Relaxed structures from a DFT study of the reaction C (adatom) + Si (top layer) → C (top layer) + Si (adatom) (incorporation of an adatom) on clean Si(001)-2×1, strained by −1.5% in its plane

They can include metastable forms and reference structures, such as a clean host or a free molecule. Learned potentials proposed many of the starting structures, and made any amorphous part.

A slab (CH32Si112), relaxed in r2SCAN+rVV10 with the first 64 atoms held:
145
Lattice="15.1441 0 0 0 15.1441 0 0 0 22.5" pbc="T T F"
H 1.893 0.771 6
H 5.679 0.771 6
H 9.465 0.771 6
H 13.251 0.771 6
H 1.893 3.015 6
H 5.679 3.015 6
H 9.465 3.015 6
H 13.251 3.015 6
H 1.893 4.557 6
H 5.679 4.557 6
H 9.465 4.557 6
H 13.251 4.557 6
H 1.893 6.801 6
H 5.679 6.801 6
H 9.465 6.801 6
H 13.251 6.801 6
H 1.893 8.343 6
H 5.679 8.343 6
H 9.465 8.343 6
H 13.251 8.343 6
H 1.893 10.587 6
H 5.679 10.587 6
H 9.465 10.587 6
H 13.251 10.587 6
H 1.893 12.129 6
H 5.679 12.129 6
H 9.465 12.129 6
H 13.251 12.129 6
H 1.893 14.373 6
H 5.679 14.373 6
H 9.465 14.373 6
H 13.251 14.373 6
Si 1.893 1.893 6.98
Si 5.679 1.893 6.98
Si 9.465 1.893 6.98
Si 13.251 1.893 6.98
Si 1.893 5.679 6.98
Si 5.679 5.679 6.98
Si 9.465 5.679 6.98
Si 13.251 5.679 6.98
Si 1.893 9.465 6.98
Si 5.679 9.465 6.98
Si 9.465 9.465 6.98
Si 13.251 9.465 6.98
Si 1.893 13.251 6.98
Si 5.679 13.251 6.98
Si 9.465 13.251 6.98
Si 13.251 13.251 6.98
Si 0 1.893 8.354
Si 3.786 1.893 8.354
Si 7.572 1.893 8.354
Si 11.358 1.893 8.354
Si 0 5.679 8.354
Si 3.786 5.679 8.354
Si 7.572 5.679 8.354
Si 11.358 5.679 8.354
Si 0 9.465 8.354
Si 3.786 9.465 8.354
Si 7.572 9.465 8.354
Si 11.358 9.465 8.354
Si 0 13.251 8.354
Si 3.786 13.251 8.354
Si 7.572 13.251 8.354
Si 11.358 13.251 8.354
Si 7.559 0.002 9.73
Si 11.411 0 9.74
Si 7.51 3.78 9.722
Si 11.4 3.784 9.73
Si 15.095 3.787 9.737
Si 3.838 7.572 9.717
Si 7.55 7.569 9.707
Si 11.402 7.562 9.693
Si 15.139 7.574 9.731
Si 3.821 11.356 9.736
Si 7.509 11.363 9.717
Si 11.363 11.374 9.696
Si 15.097 11.358 9.722
Si 3.834 15.137 9.743
Si 15.117 15.138 9.74
Si 3.809 3.795 9.751
Si 9.485 0.006 11.032
Si 9.45 3.736 10.975
Si 1.865 3.806 11.042
Si 1.93 7.552 11.028
Si 9.49 7.571 10.968
Si 1.879 11.337 11.012
Si 9.441 11.409 10.979
Si 1.901 15.123 11.041
Si 13.249 7.538 11.138
Si 13.203 11.4 11.137
Si 5.712 0.008 11.197
Si 13.268 0.01 11.219
Si 5.675 3.806 11.22
Si 13.243 3.805 11.223
Si 5.699 7.556 11.159
Si 5.678 11.337 11.211
Si 9.429 5.646 12.257
Si 9.445 9.498 12.259
Si 1.878 1.888 12.364
Si 9.451 1.895 12.387
Si 1.869 5.692 12.418
Si 1.971 9.457 12.367
Si 13.186 9.468 12.447
Si 1.858 13.201 12.394
Si 9.445 13.258 12.376
Si 5.678 1.9 12.624
Si 13.24 1.908 12.646
Si 5.723 5.715 12.636
Si 5.765 9.413 12.6
Si 5.699 13.25 12.603
Si 13.212 13.243 12.631
Si 13.307 5.716 12.652
Si 0.018 9.472 13.653
Si 11.24 5.649 13.795
Si 11.258 9.492 13.805
Si 3.679 1.79 13.889
Si 11.248 1.773 13.939
Si 0.089 2.035 13.92
Si 7.648 2.056 13.93
Si 3.719 5.797 13.893
Si 7.762 5.867 13.869
Si 3.8 9.272 13.882
Si 7.776 9.278 13.863
Si 0.037 13.14 13.947
Si 7.656 13.096 13.926
Si 3.712 13.354 13.879
Si 11.233 13.377 13.931
Si 0.133 5.731 14.006
C 8.373 7.573 14.397
Si 10.152 7.57 14.476
Si 10.266 3.735 14.649
Si 2.812 3.809 14.64
Si 3 11.29 14.599
Si 10.272 11.404 14.639
Si 0.966 0.015 14.665
Si 8.527 0.006 14.669
Si 0.91 7.715 15.106
Si 0.711 11.211 15.165
Si 8.077 3.954 15.337
Si 8.08 11.191 15.331
Si 10.747 0.001 15.421
Si 0.604 3.834 15.385
Si 3.283 7.56 15.413
Si 3.19 15.135 15.364
Si 14.616 9.352 15.982

A slab (CH32Si112), relaxed in r2SCAN+rVV10 with the first 64 atoms held:
145
Lattice="15.1441 0 0 0 15.1441 0 0 0 22.5" pbc="T T F"
H 1.893 0.771 6
H 5.679 0.771 6
H 9.465 0.771 6
H 13.251 0.771 6
H 1.893 3.015 6
H 5.679 3.015 6
H 9.465 3.015 6
H 13.251 3.015 6
H 1.893 4.557 6
H 5.679 4.557 6
H 9.465 4.557 6
H 13.251 4.557 6
H 1.893 6.801 6
H 5.679 6.801 6
H 9.465 6.801 6
H 13.251 6.801 6
H 1.893 8.343 6
H 5.679 8.343 6
H 9.465 8.343 6
H 13.251 8.343 6
H 1.893 10.587 6
H 5.679 10.587 6
H 9.465 10.587 6
H 13.251 10.587 6
H 1.893 12.129 6
H 5.679 12.129 6
H 9.465 12.129 6
H 13.251 12.129 6
H 1.893 14.373 6
H 5.679 14.373 6
H 9.465 14.373 6
H 13.251 14.373 6
Si 1.893 1.893 6.98
Si 5.679 1.893 6.98
Si 9.465 1.893 6.98
Si 13.251 1.893 6.98
Si 1.893 5.679 6.98
Si 5.679 5.679 6.98
Si 9.465 5.679 6.98
Si 13.251 5.679 6.98
Si 1.893 9.465 6.98
Si 5.679 9.465 6.98
Si 9.465 9.465 6.98
Si 13.251 9.465 6.98
Si 1.893 13.251 6.98
Si 5.679 13.251 6.98
Si 9.465 13.251 6.98
Si 13.251 13.251 6.98
Si 0 1.893 8.354
Si 3.786 1.893 8.354
Si 7.572 1.893 8.354
Si 11.358 1.893 8.354
Si 0 5.679 8.354
Si 3.786 5.679 8.354
Si 7.572 5.679 8.354
Si 11.358 5.679 8.354
Si 0 9.465 8.354
Si 3.786 9.465 8.354
Si 7.572 9.465 8.354
Si 11.358 9.465 8.354
Si 0 13.251 8.354
Si 3.786 13.251 8.354
Si 7.572 13.251 8.354
Si 11.358 13.251 8.354
Si 11.408 0.001 9.736
Si 3.822 3.797 9.745
Si 7.507 3.782 9.725
Si 11.386 3.779 9.714
Si 15.104 3.792 9.741
Si 3.825 7.572 9.71
Si 7.56 7.562 9.693
Si 11.411 7.57 9.705
Si 15.124 7.569 9.725
Si 3.811 11.351 9.74
Si 7.517 11.371 9.707
Si 11.376 11.368 9.711
Si 15.085 11.36 9.728
Si 3.844 15.142 9.739
Si 7.545 15.139 9.747
Si 15.132 15.142 9.747
Si 9.448 3.73 10.975
Si 1.889 3.813 11.041
Si 1.909 7.594 11.015
Si 9.488 7.571 10.968
Si 1.863 11.383 11.018
Si 9.441 11.413 10.977
Si 1.927 15.13 11.043
Si 9.484 15.139 11.034
Si 5.702 7.537 11.118
Si 13.265 0.004 11.206
Si 5.671 3.795 11.231
Si 13.225 3.774 11.189
Si 13.259 7.573 11.168
Si 5.688 11.36 11.187
Si 13.21 11.383 11.179
Si 5.693 15.115 11.23
Si 9.424 5.642 12.252
Si 9.399 9.499 12.251
Si 1.902 1.905 12.365
Si 9.452 1.887 12.382
Si 1.926 5.732 12.401
Si 1.82 9.483 12.357
Si 1.916 13.239 12.413
Si 9.442 13.251 12.393
Si 5.785 9.407 12.502
Si 5.679 1.885 12.63
Si 13.241 1.899 12.638
Si 5.735 5.723 12.633
Si 13.246 5.682 12.584
Si 13.21 9.47 12.561
Si 13.231 13.258 12.63
Si 5.639 13.21 12.672
Si 3.768 9.439 13.651
Si 11.222 5.653 13.803
Si 11.2 9.514 13.789
Si 3.695 1.757 13.917
Si 11.25 1.77 13.935
Si 0.104 2 13.894
Si 7.654 2.036 13.925
Si 0.071 5.567 13.893
Si 3.756 5.798 13.943
Si 7.762 5.857 13.869
Si 7.729 9.274 13.867
Si 0.003 9.651 13.876
Si 0.077 13.136 13.898
Si 7.635 13.074 13.935
Si 11.247 13.375 13.938
Si 3.651 13.192 13.999
C 8.348 7.57 14.392
Si 10.126 7.583 14.473
Si 10.259 3.729 14.645
Si 0.801 7.63 14.592
Si 10.23 11.429 14.646
Si 0.981 15.128 14.643
Si 2.828 3.779 14.665
Si 8.52 15.124 14.673
Si 2.864 11.211 15.096
Si 3.075 7.714 15.175
Si 8.071 3.939 15.336
Si 8.037 11.176 15.345
Si 10.743 0.001 15.415
Si 0.601 3.79 15.375
Si 0.486 11.365 15.421
Si 3.186 15.095 15.374
Si 4.309 9.59 15.986

A slab (CH32Si112), relaxed in r2SCAN+rVV10 with the first 64 atoms held:
145
Lattice="15.1441 0 0 0 15.1441 0 0 0 22.5" pbc="T T F"
H 1.893 0.771 6
H 5.679 0.771 6
H 9.465 0.771 6
H 13.251 0.771 6
H 1.893 3.015 6
H 5.679 3.015 6
H 9.465 3.015 6
H 13.251 3.015 6
H 1.893 4.557 6
H 5.679 4.557 6
H 9.465 4.557 6
H 13.251 4.557 6
H 1.893 6.801 6
H 5.679 6.801 6
H 9.465 6.801 6
H 13.251 6.801 6
H 1.893 8.343 6
H 5.679 8.343 6
H 9.465 8.343 6
H 13.251 8.343 6
H 1.893 10.587 6
H 5.679 10.587 6
H 9.465 10.587 6
H 13.251 10.587 6
H 1.893 12.129 6
H 5.679 12.129 6
H 9.465 12.129 6
H 13.251 12.129 6
H 1.893 14.373 6
H 5.679 14.373 6
H 9.465 14.373 6
H 13.251 14.373 6
Si 1.893 1.893 6.98
Si 5.679 1.893 6.98
Si 9.465 1.893 6.98
Si 13.251 1.893 6.98
Si 1.893 5.679 6.98
Si 5.679 5.679 6.98
Si 9.465 5.679 6.98
Si 13.251 5.679 6.98
Si 1.893 9.465 6.98
Si 5.679 9.465 6.98
Si 9.465 9.465 6.98
Si 13.251 9.465 6.98
Si 1.893 13.251 6.98
Si 5.679 13.251 6.98
Si 9.465 13.251 6.98
Si 13.251 13.251 6.98
Si 0 1.893 8.354
Si 3.786 1.893 8.354
Si 7.572 1.893 8.354
Si 11.358 1.893 8.354
Si 0 5.679 8.354
Si 3.786 5.679 8.354
Si 7.572 5.679 8.354
Si 11.358 5.679 8.354
Si 0 9.465 8.354
Si 3.786 9.465 8.354
Si 7.572 9.465 8.354
Si 11.358 9.465 8.354
Si 0 13.251 8.354
Si 3.786 13.251 8.354
Si 7.572 13.251 8.354
Si 11.358 13.251 8.354
Si 7.573 0.005 9.737
Si 11.415 0 9.738
Si 3.802 3.803 9.716
Si 7.516 3.782 9.719
Si 11.388 3.783 9.715
Si 15.092 3.786 9.722
Si 3.837 7.571 9.718
Si 7.536 7.568 9.718
Si 11.399 7.565 9.723
Si 15.126 7.572 9.723
Si 7.514 11.364 9.735
Si 11.369 11.367 9.735
Si 15.089 11.357 9.727
Si 3.839 15.134 9.71
Si 15.13 15.14 9.726
Si 3.836 11.357 9.75
Si 9.455 3.728 10.983
Si 1.873 3.787 11.002
Si 1.915 7.576 11.004
Si 9.467 7.555 10.997
Si 1.878 11.361 11.001
Si 9.434 11.427 11.024
Si 1.924 15.141 11.003
Si 9.503 15.133 11.054
Si 5.65 3.845 11.171
Si 13.232 3.776 11.183
Si 5.685 7.582 11.183
Si 13.267 7.571 11.175
Si 13.225 11.357 11.192
Si 5.694 15.114 11.158
Si 13.286 15.123 11.193
Si 5.691 11.359 11.254
Si 1.915 1.893 12.344
Si 9.386 5.614 12.296
Si 1.89 5.68 12.346
Si 1.896 9.47 12.349
Si 9.411 9.49 12.28
Si 9.533 1.897 12.399
Si 1.897 13.25 12.353
Si 9.427 13.276 12.445
Si 5.603 1.908 12.47
Si 13.295 1.881 12.594
Si 5.691 5.723 12.644
Si 13.279 5.682 12.587
Si 13.259 9.45 12.601
Si 13.244 13.234 12.63
Si 5.717 9.429 12.653
Si 5.717 13.277 12.667
Si 7.575 1.968 13.678
Si 11.247 5.625 13.795
Si 11.225 9.462 13.812
Si 11.364 1.672 13.934
Si 3.72 1.787 13.884
Si 0.125 1.991 13.879
Si 0.102 5.552 13.898
Si 3.684 5.81 13.892
Si 7.704 5.867 13.927
Si 7.748 9.279 13.903
Si 3.696 9.354 13.89
Si 0.097 9.574 13.89
Si 0.098 13.129 13.896
Si 3.698 13.375 13.894
Si 11.264 13.36 13.928
Si 7.681 13.267 14.026
Si 10.124 7.537 14.497
C 8.342 7.558 14.452
Si 10.426 3.639 14.587
Si 2.82 3.789 14.62
Si 0.981 7.566 14.63
Si 2.81 11.365 14.631
Si 1.009 15.129 14.627
Si 10.291 11.399 14.662
Si 8.455 0.157 15.142
Si 8.16 3.78 15.169
Si 8.102 11.246 15.292
Si 3.227 0.014 15.388
Si 0.601 3.766 15.388
Si 3.187 7.582 15.394
Si 0.591 11.351 15.391
Si 10.841 15.115 15.445
Si 7.018 1.813 16.005

A slab (CH32Si112), relaxed in r2SCAN+rVV10 with the first 64 atoms held:
145
Lattice="15.1441 0 0 0 15.1441 0 0 0 22.5" pbc="T T F"
H 1.893 0.771 6
H 5.679 0.771 6
H 9.465 0.771 6
H 13.251 0.771 6
H 1.893 3.015 6
H 5.679 3.015 6
H 9.465 3.015 6
H 13.251 3.015 6
H 1.893 4.557 6
H 5.679 4.557 6
H 9.465 4.557 6
H 13.251 4.557 6
H 1.893 6.801 6
H 5.679 6.801 6
H 9.465 6.801 6
H 13.251 6.801 6
H 1.893 8.343 6
H 5.679 8.343 6
H 9.465 8.343 6
H 13.251 8.343 6
H 1.893 10.587 6
H 5.679 10.587 6
H 9.465 10.587 6
H 13.251 10.587 6
H 1.893 12.129 6
H 5.679 12.129 6
H 9.465 12.129 6
H 13.251 12.129 6
H 1.893 14.373 6
H 5.679 14.373 6
H 9.465 14.373 6
H 13.251 14.373 6
Si 1.893 1.893 6.98
Si 5.679 1.893 6.98
Si 9.465 1.893 6.98
Si 13.251 1.893 6.98
Si 1.893 5.679 6.98
Si 5.679 5.679 6.98
Si 9.465 5.679 6.98
Si 13.251 5.679 6.98
Si 1.893 9.465 6.98
Si 5.679 9.465 6.98
Si 9.465 9.465 6.98
Si 13.251 9.465 6.98
Si 1.893 13.251 6.98
Si 5.679 13.251 6.98
Si 9.465 13.251 6.98
Si 13.251 13.251 6.98
Si 0 1.893 8.354
Si 3.786 1.893 8.354
Si 7.572 1.893 8.354
Si 11.358 1.893 8.354
Si 0 5.679 8.354
Si 3.786 5.679 8.354
Si 7.572 5.679 8.354
Si 11.358 5.679 8.354
Si 0 9.465 8.354
Si 3.786 9.465 8.354
Si 7.572 9.465 8.354
Si 11.358 9.465 8.354
Si 0 13.251 8.354
Si 3.786 13.251 8.354
Si 7.572 13.251 8.354
Si 11.358 13.251 8.354
Si 15.12 0.002 9.729
Si 3.814 3.791 9.738
Si 7.51 3.787 9.731
Si 11.373 3.784 9.73
Si 15.072 3.791 9.737
Si 3.838 7.57 9.71
Si 7.547 7.569 9.71
Si 11.45 7.568 9.691
Si 15.138 7.569 9.723
Si 3.812 11.356 9.732
Si 7.501 11.363 9.719
Si 11.379 11.366 9.722
Si 15.084 11.36 9.725
Si 3.855 15.142 9.734
Si 7.557 15.14 9.735
Si 11.403 15.141 9.742
Si 9.519 7.538 10.922
Si 1.918 0.003 11.001
Si 1.865 3.788 11.003
Si 9.438 3.76 11.011
Si 1.925 7.571 11.007
Si 1.87 11.357 11.002
Si 9.431 11.398 10.98
Si 9.477 15.127 11.045
Si 13.27 0.012 11.202
Si 5.667 3.805 11.221
Si 13.205 3.803 11.22
Si 5.685 7.562 11.163
Si 13.288 7.566 11.177
Si 5.661 11.344 11.209
Si 13.223 11.369 11.193
Si 5.718 15.137 11.215
Si 9.49 9.453 12.187
Si 1.885 1.895 12.349
Si 9.46 5.681 12.299
Si 1.89 13.252 12.343
Si 9.442 1.884 12.376
Si 1.891 5.677 12.354
Si 1.901 9.467 12.351
Si 9.438 13.229 12.417
Si 5.678 1.899 12.624
Si 13.231 1.903 12.636
Si 5.708 5.719 12.637
Si 13.228 5.716 12.646
Si 5.685 9.426 12.602
Si 13.275 9.453 12.58
Si 5.685 13.23 12.639
Si 13.247 13.262 12.623
Si 7.773 9.254 13.711
Si 11.233 9.423 13.742
Si 3.682 1.785 13.889
Si 11.232 1.8 13.915
Si 0.09 2.011 13.896
Si 7.652 2.04 13.922
Si 0.092 5.573 13.898
Si 3.698 5.802 13.893
Si 11.194 5.778 13.9
Si 7.755 5.898 13.851
Si 3.701 9.345 13.897
Si 0.101 9.576 13.89
Si 0.099 13.141 13.89
Si 3.682 13.364 13.89
Si 11.272 13.403 13.932
Si 7.64 13.045 13.985
C 8.263 7.604 14.546
Si 0.987 0.005 14.632
Si 2.804 3.797 14.633
Si 0.993 7.574 14.637
Si 2.802 11.352 14.628
Si 10.395 11.38 14.584
Si 10.315 3.795 14.668
Si 8.512 15.119 14.705
Si 10.199 7.668 14.951
Si 8.109 3.963 15.288
Si 8.213 11.072 15.282
Si 3.202 0.003 15.389
Si 10.742 0.025 15.403
Si 0.586 3.791 15.392
Si 3.204 7.573 15.398
Si 0.586 11.358 15.387
Si 8.348 8.245 16.353

A slab (CH32Si112), relaxed in r2SCAN+rVV10 with the first 64 atoms held:
145
Lattice="15.1441 0 0 0 15.1441 0 0 0 22.5" pbc="T T F"
H 1.893 0.771 6
H 5.679 0.771 6
H 9.465 0.771 6
H 13.251 0.771 6
H 1.893 3.015 6
H 5.679 3.015 6
H 9.465 3.015 6
H 13.251 3.015 6
H 1.893 4.557 6
H 5.679 4.557 6
H 9.465 4.557 6
H 13.251 4.557 6
H 1.893 6.801 6
H 5.679 6.801 6
H 9.465 6.801 6
H 13.251 6.801 6
H 1.893 8.343 6
H 5.679 8.343 6
H 9.465 8.343 6
H 13.251 8.343 6
H 1.893 10.587 6
H 5.679 10.587 6
H 9.465 10.587 6
H 13.251 10.587 6
H 1.893 12.129 6
H 5.679 12.129 6
H 9.465 12.129 6
H 13.251 12.129 6
H 1.893 14.373 6
H 5.679 14.373 6
H 9.465 14.373 6
H 13.251 14.373 6
Si 1.893 1.893 6.98
Si 5.679 1.893 6.98
Si 9.465 1.893 6.98
Si 13.251 1.893 6.98
Si 1.893 5.679 6.98
Si 5.679 5.679 6.98
Si 9.465 5.679 6.98
Si 13.251 5.679 6.98
Si 1.893 9.465 6.98
Si 5.679 9.465 6.98
Si 9.465 9.465 6.98
Si 13.251 9.465 6.98
Si 1.893 13.251 6.98
Si 5.679 13.251 6.98
Si 9.465 13.251 6.98
Si 13.251 13.251 6.98
Si 0 1.893 8.354
Si 3.786 1.893 8.354
Si 7.572 1.893 8.354
Si 11.358 1.893 8.354
Si 0 5.679 8.354
Si 3.786 5.679 8.354
Si 7.572 5.679 8.354
Si 11.358 5.679 8.354
Si 0 9.465 8.354
Si 3.786 9.465 8.354
Si 7.572 9.465 8.354
Si 11.358 9.465 8.354
Si 0 13.251 8.354
Si 3.786 13.251 8.354
Si 7.572 13.251 8.354
Si 11.358 13.251 8.354
Si 3.855 0.002 9.734
Si 7.557 0.005 9.735
Si 11.403 0.003 9.742
Si 3.812 3.788 9.732
Si 7.501 3.781 9.719
Si 11.379 3.778 9.723
Si 15.084 3.784 9.725
Si 3.838 7.574 9.71
Si 7.547 7.575 9.71
Si 11.45 7.576 9.692
Si 15.138 7.575 9.723
Si 3.815 11.353 9.737
Si 7.51 11.358 9.731
Si 11.374 11.36 9.73
Si 15.072 11.353 9.737
Si 15.12 15.143 9.729
Si 9.518 7.606 10.922
Si 9.477 0.017 11.045
Si 9.431 3.746 10.981
Si 1.869 3.787 11.002
Si 1.925 7.573 11.007
Si 1.866 11.356 11.003
Si 9.438 11.383 11.01
Si 1.918 15.141 11.001
Si 5.718 0.008 11.215
Si 5.661 3.8 11.21
Si 13.223 3.776 11.193
Si 5.685 7.582 11.163
Si 13.288 7.578 11.177
Si 5.667 11.34 11.22
Si 13.205 11.341 11.219
Si 13.27 15.132 11.202
Si 9.488 5.692 12.188
Si 1.89 1.892 12.343
Si 9.46 9.463 12.299
Si 1.886 13.25 12.349
Si 9.438 1.915 12.418
Si 1.9 5.678 12.352
Si 1.891 9.467 12.354
Si 9.443 13.259 12.374
Si 5.685 1.914 12.639
Si 13.247 1.882 12.622
Si 5.685 5.719 12.604
Si 13.275 5.691 12.581
Si 5.708 9.426 12.636
Si 13.228 9.429 12.645
Si 5.679 13.246 12.624
Si 13.232 13.241 12.636
Si 11.232 5.724 13.742
Si 7.773 5.891 13.713
Si 11.273 1.743 13.934
Si 3.682 1.783 13.889
Si 0.099 1.999 13.89
Si 0.099 5.565 13.891
Si 3.7 5.801 13.898
Si 7.755 9.248 13.852
Si 3.698 9.344 13.892
Si 11.194 9.369 13.9
Si 0.092 9.568 13.897
Si 0.091 13.13 13.897
Si 7.653 13.101 13.921
Si 11.232 13.345 13.914
Si 3.683 13.362 13.89
Si 7.64 2.099 13.985
C 8.263 7.541 14.547
Si 2.801 3.795 14.628
Si 10.394 3.766 14.582
Si 0.992 7.567 14.638
Si 2.806 11.35 14.632
Si 0.988 15.136 14.632
Si 8.512 0.023 14.704
Si 10.311 11.352 14.668
Si 10.199 7.48 14.952
Si 8.212 4.071 15.283
Si 8.105 11.181 15.294
Si 3.203 0 15.39
Si 0.585 3.783 15.387
Si 3.204 7.574 15.398
Si 0.586 11.35 15.392
Si 10.741 15.12 15.403
Si 8.351 6.905 16.355
